Relaxed structures: Al0.5625Ga0.4375N/Al0.3125Ga0.6875N on GaN(0001)

Each layer is strained to the substrate's lattice, and an alloy is one quasirandom cell.

A superlattice of the two layers (Al23Ga25N48), relaxed in r2SCAN:
96
Lattice="6.364 0 0 -3.182 5.5114 0 0 0 30.4057" pbc="T T T"
N 4.776 0.959 0.631
N 1.588 0.956 0.677
N -0.002 3.634 0.652
N 3.183 3.638 0.652
Al 3.185 1.836 1.24
Ga 1.592 4.596 1.249
Al -0.003 1.835 1.25
Ga -1.592 4.591 1.265
N 3.149 1.86 3.143
N 0.032 1.858 3.154
N -1.593 4.59 3.228
N 1.592 4.553 3.207
Al 1.595 0.923 3.75
Ga 4.769 0.925 3.765
Al -0.002 3.671 3.769
Al 3.183 3.666 3.775
N 1.629 0.902 5.646
N 4.738 0.903 5.716
N -0.001 3.71 5.666
N 3.183 3.669 5.682
Al -1.591 4.598 6.25
Ga 0.011 1.836 6.271
Al 3.173 1.838 6.267
Al 1.592 4.587 6.256
N 0.036 1.815 8.222
N 3.142 1.816 8.164
N -1.593 4.639 8.157
N 1.59 4.594 8.15
Al 1.596 0.917 8.802
Ga 4.764 0.92 8.802
Ga -0.005 3.681 8.791
Ga 3.184 3.673 8.784
N 1.595 0.956 10.713
N -0.004 3.638 10.744
N 3.186 3.635 10.742
N 4.77 0.958 10.775
Al 0.009 1.835 11.329
Al 3.174 1.835 11.339
Ga -1.591 4.599 11.35
Ga 1.59 4.589 11.345
N 0.041 1.859 13.232
N 3.142 1.857 13.243
N 1.59 4.549 13.298
N -1.59 4.593 13.318
Ga 4.777 0.924 13.844
Al 1.588 0.924 13.851
Al 0.001 3.666 13.863
Al 3.182 3.67 13.86
N 1.555 0.904 15.747
N 4.808 0.901 15.792
N 0.002 3.668 15.768
N 3.179 3.709 15.755
Al -1.59 4.593 16.33
Al 1.589 4.589 16.35
Al 0.002 1.838 16.354
Ga 3.179 1.835 16.363
N -0.033 1.816 18.249
N -1.588 4.595 18.227
N 3.214 1.815 18.316
N 1.589 4.632 18.253
Ga 1.582 0.915 18.891
Al 4.783 0.915 18.883
Ga 0 3.671 18.877
Ga 3.182 3.682 18.879
N 4.813 0.937 20.793
N 0.001 3.634 20.842
N 3.184 3.677 20.832
N 1.556 0.936 20.854
Al -0.005 1.835 21.439
Ga 3.19 1.832 21.442
Ga 1.589 4.599 21.443
Ga -1.586 4.592 21.457
N -0.003 1.84 23.345
N 3.185 1.836 23.409
N -1.588 4.591 23.415
N 1.588 4.593 23.403
Ga 1.581 0.924 24.024
Ga 4.783 0.921 24.026
Ga 0.003 3.665 24.036
Ga 3.18 3.676 24.036
N 1.552 0.903 25.992
N 4.812 0.899 25.987
N 0.003 3.67 26.017
N 3.179 3.714 26.002
Al -0.003 1.836 26.58
Ga 3.184 1.833 26.577
Al -1.59 4.595 26.564
Al 1.59 4.598 26.578
N -0.038 1.815 28.479
N 3.217 1.814 28.532
N -1.59 4.597 28.458
N 1.589 4.639 28.484
Ga 1.584 0.919 29.118
Al 4.778 0.919 29.119
Ga -0.001 3.672 29.099
Ga 3.182 3.68 29.104

A superlattice of the two layers (Al22Ga26N48), relaxed in r2SCAN:
96
Lattice="6.364 0 0 -3.182 5.5114 0 0 0 30.4057" pbc="T T T"
N 0.033 1.858 0.618
N 3.15 1.861 0.662
N -1.593 4.591 0.691
N 1.593 4.553 0.67
Al 1.589 0.92 1.227
Ga 4.775 0.922 1.241
Al -0.001 3.672 1.236
Al 3.184 3.674 1.252
N 1.625 0.901 3.121
N -0.001 3.712 3.135
N 4.74 0.903 3.191
N 3.183 3.673 3.157
Ga 0.01 1.838 3.744
Al 3.172 1.838 3.735
Al -1.591 4.599 3.724
Al 1.591 4.588 3.73
N 3.141 1.816 5.632
N -1.592 4.639 5.629
N 1.588 4.594 5.622
N 0.035 1.817 5.693
Al 1.596 0.917 6.271
Ga 4.764 0.921 6.272
Ga -0.006 3.681 6.265
Ga 3.184 3.673 6.251
N 1.593 0.956 8.18
N 4.77 0.958 8.243
N -0.004 3.638 8.217
N 3.185 3.635 8.206
Al 0.008 1.834 8.801
Al 3.173 1.836 8.802
Ga -1.594 4.599 8.817
Ga 1.593 4.589 8.813
N 0.04 1.856 10.706
N 3.142 1.86 10.701
N 1.594 4.549 10.764
N -1.594 4.593 10.783
Al 1.594 0.923 11.316
Ga 4.77 0.924 11.309
Al 0.001 3.669 11.32
Al 3.182 3.666 11.331
N 1.629 0.903 13.211
N 0.003 3.71 13.214
N 3.181 3.668 13.237
N 4.737 0.9 13.257
Ga 0.004 1.837 13.821
Al 3.181 1.837 13.82
Al -1.589 4.593 13.793
Al 1.591 4.589 13.813
N 3.216 1.814 15.718
N -1.588 4.594 15.687
N 1.591 4.632 15.714
N -0.031 1.817 15.767
Al 4.771 0.915 16.342
Ga 0.002 3.679 16.347
Ga 3.184 3.674 16.329
Ga 1.597 0.915 16.351
N 1.56 0.936 18.311
N 4.806 0.937 18.251
N 0 3.637 18.306
N 3.184 3.673 18.284
Al -0.006 1.834 18.889
Ga 3.189 1.832 18.905
Ga -1.588 4.591 18.914
Ga 1.59 4.599 18.9
N -0.003 1.838 20.795
N 3.184 1.836 20.867
N -1.59 4.59 20.869
N 1.589 4.593 20.857
Ga 1.58 0.923 21.476
Ga 4.783 0.92 21.478
Ga 0.002 3.664 21.485
Ga 3.179 3.676 21.492
N 1.552 0.903 23.443
N 4.812 0.899 23.437
N 0.003 3.669 23.462
N 3.179 3.713 23.455
Al -0.003 1.837 24.027
Ga 3.185 1.832 24.029
Al -1.588 4.594 24.012
Al 1.588 4.597 24.025
N -0.037 1.817 25.923
N -1.587 4.596 25.904
N 1.586 4.637 25.927
N 3.217 1.814 25.986
Ga 3.182 3.683 26.545
Ga 1.581 0.918 26.562
Al 4.782 0.917 26.562
Ga -0.001 3.672 26.551
N 1.553 0.936 28.522
N 4.813 0.938 28.473
N -0.001 3.634 28.516
N 3.184 3.68 28.494
Al -0.003 1.837 29.117
Ga 3.186 1.837 29.108
Ga -1.59 4.592 29.13
Ga 1.591 4.596 29.116
